Relaxed surfaces of Ba4Bi3 (I-43d)

Miller indices refer to the conventional cell with roughly a = 10.6 Å. A slab's termination, or an adsorbate's site, needn't be the most stable one. Unless it was free, the lattice is the bulk crystal's, which may come from another functional.

A (100) slab (16 Ba and 12 Bi atoms), relaxed in RPBE with the first 12 atoms held:
28
Lattice="10.8742 0 0 0 10.8742 0 0 0 26.6742" pbc="T T F"
Ba 0.769 0.769 11.387
Ba 10.105 4.668 11.387
Bi 0 8.156 11.978
Ba 3.487 7.387 12.568
Ba 7.387 8.925 12.568
Bi 4.078 0 13.337
Bi 6.796 5.437 13.337
Ba 7.387 1.95 14.106
Ba 3.487 3.487 14.106
Bi 0 2.719 14.696
Ba 10.105 6.206 15.287
Ba 0.769 10.105 15.287
Ba 3.091 6.264 8.092
Ba 8.967 9.377 8.722
Bi 5.987 7.734 9.252
Bi 1.538 8.943 9.373
Ba 4.685 0.181 9.897
Ba 6.086 4.333 10.194
Bi 2.622 3.746 10.44
Bi 8.151 1.416 10.477
Bi 2.723 6.854 16.197
Bi 8.252 9.184 16.234
Ba 4.789 9.77 16.48
Ba 6.189 5.619 16.777
Bi 9.336 3.506 17.301
Bi 4.888 2.297 17.422
Ba 1.907 3.94 17.952
Ba 7.784 0.827 18.582

A (100) slab with H added as an adsorbate (16 Ba, 12 Bi and 1 H atoms), relaxed in RPBE with the first 15 atoms held:
29
Lattice="10.8742 0 0 0 10.8742 0 0 0 26.6742" pbc="T T F"
Ba 3.091 6.264 6.842
Ba 8.967 9.377 7.472
Bi 5.987 7.734 8.002
Bi 1.538 8.943 8.123
Ba 4.685 0.181 8.647
Ba 6.086 4.333 8.944
Bi 8.151 1.416 9.227
Bi 2.622 3.746 9.19
Ba 0.769 0.769 10.137
Ba 10.105 4.668 10.137
Bi 0 8.156 10.728
Ba 3.487 7.387 11.318
Ba 7.387 8.925 11.318
Bi 4.078 0 12.087
Bi 6.796 5.437 12.087
Ba 3.682 3.483 12.687
Ba 7.546 1.938 13
Bi 0.173 2.83 13.291
Ba 10.288 6.311 13.999
Ba 0.817 10.222 14.212
Bi 8.204 9.214 14.943
Bi 2.816 6.771 14.972
Ba 4.61 10.097 15.403
Ba 6.257 5.983 15.469
Bi 9.423 3.466 15.917
H 2.275 0.583 16.014
Bi 5.668 2.58 16.282
Ba 2.17 3.26 16.436
Ba 8.235 0.631 17.439

A (100) slab with H added as an adsorbate (16 Ba, 12 Bi and 1 H atoms), relaxed in RPBE with the first 15 atoms held:
29
Lattice="10.8742 0 0 0 10.8742 0 0 0 26.6742" pbc="T T F"
Ba 3.091 6.264 6.842
Ba 8.967 9.377 7.472
Bi 5.987 7.734 8.002
Bi 1.538 8.943 8.123
Ba 4.685 0.181 8.647
Ba 6.086 4.333 8.944
Bi 8.151 1.416 9.227
Bi 2.622 3.746 9.19
Ba 0.769 0.769 10.137
Ba 10.105 4.668 10.137
Bi 0 8.156 10.728
Ba 3.487 7.387 11.318
Ba 7.387 8.925 11.318
Bi 4.078 0 12.087
Bi 6.796 5.437 12.087
Ba 3.668 3.429 12.77
Ba 7.562 1.96 13.128
Bi 0.218 2.858 13.427
Ba 10.178 6.331 13.952
Ba 0.861 10.17 14.053
Bi 8.337 9.314 14.804
Bi 2.768 6.999 14.924
Ba 6.271 5.877 15.509
Ba 4.848 9.903 15.522
Bi 9.429 3.499 15.994
Bi 5.129 2.549 16.06
Ba 2.031 4.055 16.624
Ba 7.792 0.647 17.505
H 5.964 9.905 17.813
